Relaxed structures from a DFT study of Ru(CH3C(O)CC(CH3)O)(acac)2 adsorbed on Ru/Si-terminated CsCl-type RuSi(110)

They can include metastable forms and reference structures, such as a clean host or a free molecule. Learned potentials proposed many of the starting structures, and made any amorphous part.

A slab (C15H20O6Ru57Si56), relaxed in rev-vdW-DF2 with the first 56 atoms held:
154
Lattice="14.3579 0 0 -4.786 11.8446 0 0 0 27.5" pbc="T T F"
Si 3.59 0 6
Si 10.768 0 6
Ru 1.196 0.846 6
Ru 8.375 0.846 6
Si 5.982 1.692 6
Si 13.161 1.692 6
Ru 3.59 2.538 6
Ru 10.768 2.538 6
Si 1.196 3.384 6
Si 8.375 3.384 6
Ru -1.196 4.23 6
Ru 5.982 4.23 6
Si 3.59 5.076 6
Si 10.768 5.076 6
Ru 1.196 5.922 6
Ru 8.375 5.922 6
Si -1.196 6.768 6
Si 5.982 6.768 6
Ru 3.59 7.614 6
Ru 10.768 7.614 6
Si 1.197 8.46 6
Si 8.375 8.46 6
Ru -1.196 9.306 6
Ru 5.982 9.306 6
Si -3.59 10.152 6
Si 3.59 10.152 6
Ru 1.197 10.999 6
Ru 8.375 10.999 6
Si 0 0 8.072
Si 7.179 0 8.072
Ru 4.786 0.846 8.072
Ru 11.965 0.846 8.072
Si 2.393 1.692 8.072
Si 9.572 1.692 8.072
Ru 0 2.538 8.072
Ru 7.179 2.538 8.072
Si 4.786 3.384 8.072
Si 11.965 3.384 8.072
Ru 2.393 4.23 8.072
Ru 9.572 4.23 8.072
Si 0 5.076 8.072
Si 7.179 5.076 8.072
Ru -2.393 5.922 8.072
Ru 4.786 5.922 8.072
Si 2.393 6.768 8.072
Si 9.572 6.768 8.072
Ru 0 7.614 8.072
Ru 7.179 7.614 8.072
Si -2.393 8.46 8.072
Si 4.786 8.46 8.072
Ru 2.393 9.306 8.072
Ru 9.572 9.306 8.072
Si 0 10.152 8.072
Si 7.179 10.152 8.072
Ru -2.393 10.999 8.072
Ru 4.786 10.999 8.072
Ru 8.353 5.912 10.035
Ru 8.378 0.84 10.085
Ru 1.21 0.869 10.092
Ru 3.616 2.503 10.134
Ru 10.761 2.554 10.083
Ru -1.171 4.171 10.132
Ru 5.964 4.223 10.078
Ru 1.172 5.924 10.078
Ru 3.589 7.608 10.074
Ru 10.788 7.66 10.057
Ru -1.196 9.346 10.104
Ru 5.987 9.309 10.085
Ru 1.179 11.045 10.121
Ru 8.398 10.959 10.096
Si 3.583 0.006 10.224
Si 10.764 0.002 10.167
Si 5.993 1.696 10.214
Si 13.182 1.665 10.23
Si 1.18 3.37 10.213
Si 8.381 3.393 10.167
Si 3.582 5.089 10.169
Si 10.738 5.108 10.191
Si -1.206 6.767 10.174
Si 5.98 6.762 10.173
Si 8.378 8.42 10.203
Si 1.202 8.45 10.177
Si -3.587 10.17 10.211
Si 3.598 10.152 10.179
Ru 11.913 0.831 12.114
Ru 7.217 2.569 12.112
Ru 2.39 4.272 12.102
Ru 9.533 4.284 12.128
Ru 4.785 5.925 12.12
Ru 11.963 5.897 12.108
Ru -0.014 7.635 12.118
Ru 7.157 7.585 12.116
Ru 2.417 9.294 12.105
Ru 4.785 10.991 12.129
Si 2.424 1.708 12.235
Ru 0.052 2.441 12.236
Si 4.822 3.43 12.189
Si 11.902 3.355 12.195
Si 0.009 5.108 12.211
Si -2.415 8.396 12.219
Ru 9.581 9.244 12.222
Si 0.048 10.131 12.165
Si 7.144 10.129 12.23
Ru -2.413 10.997 12.166
Si 7.227 0.012 12.262
Ru 4.803 0.829 12.273
Si 9.566 1.709 12.329
Si 7.194 5.104 12.329
Si 2.413 6.792 12.318
Si 4.798 8.454 12.31
Si 9.419 11.716 12.542
Si 9.585 6.74 12.746
C 9.566 9.289 14.352
O 9.298 11.654 14.369
Ru 1.421 1.152 14.482
O 9.742 6.917 14.527
O 0.054 2.645 14.646
O -2.107 11.373 14.62
C 4.657 0.914 14.685
C -0.848 11.523 14.83
O 2.86 2.518 14.901
H 5.712 0.839 14.959
C 4.095 2.208 14.972
H -1.037 5.052 15.01
H -0.578 9.393 14.998
C 9.276 10.463 15.02
H 12.059 3.831 15.137
C 9.837 8.104 15.07
H 6.037 3.143 15.181
H 4.642 4.274 15.201
H 0.939 10.338 15.168
C -0.138 10.323 15.385
C 4.998 3.282 15.51
C -1.403 4.227 15.641
C -0.362 3.154 15.757
H -2.919 7.529 16.32
H 7.779 11.222 16.308
C 10.474 8.052 16.43
C 8.692 10.608 16.392
O 1.523 0.912 16.53
H -0.275 10.339 16.481
H 4.968 3.231 16.613
H -1.689 4.617 16.625
H 8.425 9.645 16.837
H 10.659 9.041 16.857
C 0.089 2.767 17.032
H 9.861 7.446 17.116
H 9.386 11.15 17.053
C 0.977 1.733 17.355
H -0.319 3.333 17.868
C 1.349 1.497 18.797
H 2.43 1.661 18.922
H 1.15 0.449 19.068
H 0.804 2.158 19.481

A slab (C15H20O6Ru57Si56), relaxed in rev-vdW-DF2 with the first 56 atoms held:
154
Lattice="14.3579 0 0 -4.786 11.8446 0 0 0 27.5" pbc="T T F"
Si 3.59 0 6
Si 10.768 0 6
Ru 1.196 0.846 6
Ru 8.375 0.846 6
Si 5.982 1.692 6
Si 13.161 1.692 6
Ru 3.59 2.538 6
Ru 10.768 2.538 6
Si 1.196 3.384 6
Si 8.375 3.384 6
Ru -1.196 4.23 6
Ru 5.982 4.23 6
Si 3.59 5.076 6
Si 10.768 5.076 6
Ru 1.196 5.922 6
Ru 8.375 5.922 6
Si -1.196 6.768 6
Si 5.982 6.768 6
Ru 3.59 7.614 6
Ru 10.768 7.614 6
Si 1.197 8.46 6
Si 8.375 8.46 6
Ru -1.196 9.306 6
Ru 5.982 9.306 6
Si -3.59 10.152 6
Si 3.59 10.152 6
Ru 1.197 10.999 6
Ru 8.375 10.999 6
Si 0 0 8.072
Si 7.179 0 8.072
Ru 4.786 0.846 8.072
Ru 11.965 0.846 8.072
Si 2.393 1.692 8.072
Si 9.572 1.692 8.072
Ru 0 2.538 8.072
Ru 7.179 2.538 8.072
Si 4.786 3.384 8.072
Si 11.965 3.384 8.072
Ru 2.393 4.23 8.072
Ru 9.572 4.23 8.072
Si 0 5.076 8.072
Si 7.179 5.076 8.072
Ru -2.393 5.922 8.072
Ru 4.786 5.922 8.072
Si 2.393 6.768 8.072
Si 9.572 6.768 8.072
Ru 0 7.614 8.072
Ru 7.179 7.614 8.072
Si -2.393 8.46 8.072
Si 4.786 8.46 8.072
Ru 2.393 9.306 8.072
Ru 9.572 9.306 8.072
Si 0 10.152 8.072
Si 7.179 10.152 8.072
Ru -2.393 10.999 8.072
Ru 4.786 10.999 8.072
Ru 6.012 9.319 10.038
Ru 1.202 0.859 10.084
Ru 8.351 0.871 10.101
Ru 10.748 2.547 10.091
Ru 3.601 2.552 10.081
Ru -1.21 4.218 10.083
Ru 5.98 4.243 10.141
Ru 1.176 5.907 10.087
Ru 8.387 5.893 10.138
Ru 3.582 7.562 10.066
Ru 10.734 7.64 10.108
Ru -1.2 9.294 10.074
Ru 1.196 11.006 10.067
Ru 8.425 10.968 10.124
Si 3.596 0.006 10.16
Si 5.981 1.706 10.221
Si 13.17 1.689 10.178
Si 1.197 3.382 10.179
Si 8.374 3.374 10.233
Si 3.573 5.071 10.194
Si 10.775 5.074 10.199
Si -1.191 6.764 10.175
Si 5.962 6.806 10.234
Si 1.194 8.454 10.161
Si 8.375 8.466 10.217
Si 3.605 10.111 10.175
Si -3.582 10.159 10.214
Si 5.982 11.835 10.162
Ru 4.749 0.826 12.117
Ru 11.975 0.839 12.101
Ru 0.01 2.546 12.124
Ru 2.368 4.221 12.121
Ru -2.378 5.951 12.104
Ru 0.018 7.621 12.122
Ru 7.139 7.675 12.138
Ru 2.363 9.294 12.094
Ru -2.352 11.025 12.109
Ru 4.773 10.968 12.095
Si 9.606 1.621 12.197
Ru 7.191 2.535 12.227
Si 4.758 3.379 12.211
Si 12.018 3.382 12.224
Ru 9.623 4.177 12.196
Si -2.34 8.491 12.186
Si 7.127 10.169 12.196
Si 2.346 11.783 12.19
Si 0.034 0.03 12.268
Si 2.382 1.689 12.349
Si -0.007 5.097 12.306
Si 7.205 5.113 12.276
Ru 4.79 5.974 12.263
Si 2.396 6.775 12.25
Si 9.508 6.782 12.255
Ru 9.592 9.302 12.261
Si 0.005 10.149 12.356
Si 4.638 8.483 12.761
O 7.231 2.101 14.366
O 9.294 4.049 14.391
Ru 8.514 5.985 14.351
C 5.005 6.206 14.363
O 4.475 8.506 14.478
C 9.7 9.061 14.671
O 10.356 6.757 14.894
O 7.696 7.757 14.931
H 10.084 10.057 14.905
C 5.597 5.051 14.984
C 10.626 8.001 14.979
C 8.31 8.877 14.985
H 11.913 3.844 15.126
O 6.859 4.922 15.062
C 4.798 7.333 15.086
C 8.011 1.577 15.219
H -2.045 9.335 15.18
H 6.463 9.956 15.234
H 7.928 10.997 15.17
H 5.162 2.967 15.315
C 9.862 3.287 15.281
H 3.717 4.054 15.331
H -1.645 7.585 15.268
H 3.017 11.3 15.262
C -2.384 8.352 15.536
C 7.521 10.038 15.521
C 9.3 2.054 15.6
C 4.775 3.956 15.606
H 6.415 0.332 15.938
C 7.512 0.32 15.891
C 11.136 3.76 15.908
H 9.839 1.446 16.328
H 11.004 4.773 16.317
C 4.889 7.46 16.575
H -2.463 8.394 16.637
H 7.582 10.02 16.624
H 11.49 3.077 16.69
H 4.871 4.036 16.703
H 7.94 0.171 16.891
H 5.635 8.222 16.85
H 3.919 7.788 16.982
H 5.17 6.513 17.052

A slab (C15H20O6Ru57Si56), relaxed in rev-vdW-DF2 with the first 56 atoms held:
154
Lattice="14.3579 0 0 -4.786 11.8446 0 0 0 27.5" pbc="T T F"
Si 3.59 0 6
Si 10.768 0 6
Ru 1.196 0.846 6
Ru 8.375 0.846 6
Si 5.982 1.692 6
Si 13.161 1.692 6
Ru 3.59 2.538 6
Ru 10.768 2.538 6
Si 1.196 3.384 6
Si 8.375 3.384 6
Ru -1.196 4.23 6
Ru 5.982 4.23 6
Si 3.59 5.076 6
Si 10.768 5.076 6
Ru 1.196 5.922 6
Ru 8.375 5.922 6
Si -1.196 6.768 6
Si 5.982 6.768 6
Ru 3.59 7.614 6
Ru 10.768 7.614 6
Si 1.197 8.46 6
Si 8.375 8.46 6
Ru -1.196 9.306 6
Ru 5.982 9.306 6
Si -3.59 10.152 6
Si 3.59 10.152 6
Ru 1.197 10.999 6
Ru 8.375 10.999 6
Si 0 0 8.072
Si 7.179 0 8.072
Ru 4.786 0.846 8.072
Ru 11.965 0.846 8.072
Si 2.393 1.692 8.072
Si 9.572 1.692 8.072
Ru 0 2.538 8.072
Ru 7.179 2.538 8.072
Si 4.786 3.384 8.072
Si 11.965 3.384 8.072
Ru 2.393 4.23 8.072
Ru 9.572 4.23 8.072
Si 0 5.076 8.072
Si 7.179 5.076 8.072
Ru -2.393 5.922 8.072
Ru 4.786 5.922 8.072
Si 2.393 6.768 8.072
Si 9.572 6.768 8.072
Ru 0 7.614 8.072
Ru 7.179 7.614 8.072
Si -2.393 8.46 8.072
Si 4.786 8.46 8.072
Ru 2.393 9.306 8.072
Ru 9.572 9.306 8.072
Si 0 10.152 8.072
Si 7.179 10.152 8.072
Ru -2.393 10.999 8.072
Ru 4.786 10.999 8.072
Ru 1.2 0.819 10.102
Ru 8.37 0.849 10.082
Ru 10.784 2.483 10.122
Ru -1.206 4.19 10.057
Ru 5.972 4.214 10.075
Ru 1.236 5.921 10.079
Ru 8.366 5.919 10.07
Ru 3.608 7.625 10.08
Ru 10.785 7.6 10.078
Ru 5.997 9.314 10.079
Ru -1.241 9.354 10.106
Ru 1.199 10.982 10.067
Ru 8.355 11.036 10.125
Si 5.995 1.69 10.162
Si 13.171 1.689 10.216
Ru 3.523 2.595 10.173
Si 8.375 3.384 10.174
Si 3.588 5.103 10.178
Si 10.774 5.08 10.166
Si -1.175 6.739 10.185
Si 5.985 6.768 10.171
Si 8.378 8.439 10.165
Si 1.208 8.459 10.161
Si -3.589 10.162 10.208
Si 3.587 10.153 10.167
Si -1.211 11.841 10.208
Si 5.973 11.84 10.213
Si 1.168 3.426 10.273
Ru 4.849 0.836 12.089
Ru 7.19 2.55 12.123
Ru 9.564 4.25 12.095
Ru -2.353 5.887 12.116
Ru 4.797 5.922 12.104
Ru 7.17 7.599 12.115
Ru -0.021 7.692 12.091
Ru 2.418 9.291 12.116
Ru 9.553 9.254 12.097
Ru 4.746 10.971 12.111
Ru 0.008 2.506 12.163
Si 4.839 3.427 12.182
Si 11.962 3.416 12.163
Si -2.434 8.409 12.2
Si 7.143 10.107 12.195
Si 0.06 10.189 12.19
Ru -2.443 11.037 12.225
Si 9.523 11.83 12.246
Ru 11.937 0.843 12.268
Si 9.536 1.69 12.258
Ru 2.292 4.316 12.328
Si 7.194 5.086 12.312
Si 9.579 6.742 12.323
Si 2.348 6.802 12.271
Si 4.798 8.456 12.312
Si 7.2 0.009 12.35
Si 2.443 1.68 12.359
Si 0.026 5.333 12.826
O 2.766 1.837 14.144
C 1.847 4.068 14.345
Ru 1.008 0.63 14.436
C 2.94 3.223 14.417
O -0.415 2.131 14.641
O -0.034 5.403 14.566
O -2.405 10.979 14.582
C 12.059 0.626 14.658
C 12.69 1.905 14.81
H 10.996 0.616 14.912
H 5.04 2.92 14.912
H 12.28 4.017 15.034
H -0.074 9.631 14.969
O 9.212 11.081 15.003
C 7.953 11.254 15.023
H 10.821 2.966 15.093
C 0.922 4.636 15.14
H -1.466 8.556 15.079
H 6.118 10.121 15.182
C 4.152 3.462 15.27
H 4.377 4.535 15.333
H 7.625 9.154 15.335
C 11.884 3.046 15.362
C -0.956 9.39 15.585
C 7.145 10.113 15.572
C -1.862 10.578 15.687
H 3.92 3.081 16.283
O 1.144 1.071 16.446
H 11.965 2.999 16.463
C 0.815 4.471 16.619
H -0.616 9.06 16.574
H 7.1 10.22 16.67
H -0.147 4.009 16.886
C -2.071 11.172 16.941
H 1.622 3.834 17
H 0.863 5.457 17.108
C 1.887 0.415 17.259
H -1.533 10.718 17.771
C 1.821 0.901 18.685
H 2.201 1.933 18.74
H 0.773 0.926 19.016
H 2.405 0.271 19.366

A slab (C15H20O6Ru57Si56), relaxed in rev-vdW-DF2 with the first 56 atoms held:
154
Lattice="14.3579 0 0 -4.786 11.8446 0 0 0 27.5" pbc="T T F"
Si 3.59 0 6
Si 10.768 0 6
Ru 1.196 0.846 6
Ru 8.375 0.846 6
Si 5.982 1.692 6
Si 13.161 1.692 6
Ru 3.59 2.538 6
Ru 10.768 2.538 6
Si 1.196 3.384 6
Si 8.375 3.384 6
Ru -1.196 4.23 6
Ru 5.982 4.23 6
Si 3.59 5.076 6
Si 10.768 5.076 6
Ru 1.196 5.922 6
Ru 8.375 5.922 6
Si -1.196 6.768 6
Si 5.982 6.768 6
Ru 3.59 7.614 6
Ru 10.768 7.614 6
Si 1.197 8.46 6
Si 8.375 8.46 6
Ru -1.196 9.306 6
Ru 5.982 9.306 6
Si -3.59 10.152 6
Si 3.59 10.152 6
Ru 1.197 10.999 6
Ru 8.375 10.999 6
Si 0 0 8.072
Si 7.179 0 8.072
Ru 4.786 0.846 8.072
Ru 11.965 0.846 8.072
Si 2.393 1.692 8.072
Si 9.572 1.692 8.072
Ru 0 2.538 8.072
Ru 7.179 2.538 8.072
Si 4.786 3.384 8.072
Si 11.965 3.384 8.072
Ru 2.393 4.23 8.072
Ru 9.572 4.23 8.072
Si 0 5.076 8.072
Si 7.179 5.076 8.072
Ru -2.393 5.922 8.072
Ru 4.786 5.922 8.072
Si 2.393 6.768 8.072
Si 9.572 6.768 8.072
Ru 0 7.614 8.072
Ru 7.179 7.614 8.072
Si -2.393 8.46 8.072
Si 4.786 8.46 8.072
Ru 2.393 9.306 8.072
Ru 9.572 9.306 8.072
Si 0 10.152 8.072
Si 7.179 10.152 8.072
Ru -2.393 10.999 8.072
Ru 4.786 10.999 8.072
Ru 10.765 2.532 10.038
Ru 1.205 0.849 10.073
Ru 3.597 2.575 10.054
Ru -1.19 4.229 10.075
Ru 5.977 4.275 10.07
Si 10.781 5.064 10.136
Ru 1.173 5.956 10.094
Ru 8.378 5.97 10.084
Ru 3.62 7.621 10.082
Ru 10.788 7.634 10.079
Ru -1.141 9.287 10.098
Ru 6.034 9.29 10.12
Ru 8.377 11.007 10.082
Ru 8.392 0.826 10.227
Si 5.944 1.722 10.156
Si 13.147 1.695 10.164
Si 1.18 3.373 10.154
Si 8.372 3.369 10.162
Si 3.563 5.091 10.193
Si -1.185 6.769 10.207
Si 5.974 6.775 10.201
Si 8.387 8.461 10.194
Si 3.597 10.117 10.23
Si -3.595 10.157 10.169
Ru 1.253 10.966 10.168
Si -1.231 11.839 10.152
Si 5.973 11.826 10.218
Si 1.229 8.427 10.258
Ru 4.675 0.85 12.083
Ru 11.966 0.889 12.1
Ru -0.013 2.511 12.11
Ru 7.069 2.646 12.107
Ru 2.32 4.201 12.095
Ru 9.606 4.232 12.06
Si 7.225 5.079 12.117
Ru 4.763 5.898 12.145
Ru 11.93 5.888 12.097
Ru 9.56 9.333 12.114
Ru -2.412 10.973 12.109
Si 6.98 0.18 12.207
Si 4.682 3.35 12.237
Ru 7.23 7.529 12.235
Ru -0.045 7.619 12.233
Si -2.467 8.445 12.248
Ru 2.482 9.179 12.236
Si -0.02 10.153 12.2
Si 7.206 10.171 12.235
Ru 4.865 10.841 12.246
Si 0.011 0 12.312
Si 9.638 1.785 12.327
Si -0.06 5.013 12.264
Si 9.632 6.78 12.251
Si 4.871 8.4 12.346
Si 2.31 1.659 12.369
Si 11.974 3.392 12.388
Si 2.288 6.668 12.546
C 3.109 11.17 13.62
O 9.063 1.44 13.914
C 9.003 0.07 14.19
O 2.223 6.667 14.418
O -0.342 7.738 14.408
Ru 4.083 7.745 14.462
C 2.36 10.235 14.512
C 7.318 7.217 14.663
H 0.699 11.643 14.706
O 5.21 6.067 14.793
H 8.381 7.04 14.84
H 3.108 4.164 14.906
C 6.486 6.075 14.914
H 8.141 4.687 15.039
C 6.87 8.524 15.034
H 6.511 3.934 15.092
O 5.64 8.858 15.103
O 2.868 9.209 15.101
C 1.718 5.737 15.239
H 8.882 9.297 15.197
H 7.597 10.544 15.218
C 1.15 10.789 15.228
C -0.535 6.833 15.267
C 7.109 4.803 15.404
H 11.772 6.333 15.365
H 0.396 10.002 15.372
C 7.865 9.529 15.543
H 10.584 0.152 15.627
C 0.387 5.781 15.581
C 4.743 11.689 15.577
C 2.643 4.692 15.759
H 4.655 10.655 15.912
C -1.848 6.859 16.003
H -2.194 7.896 16.111
H 1.495 11.125 16.223
H 8.967 0.515 16.253
H 0.034 5.006 16.263
H 3.468 5.151 16.324
H 2.112 3.969 16.39
H 7.139 4.828 16.508
H 7.849 9.511 16.647
H -1.809 6.357 16.978
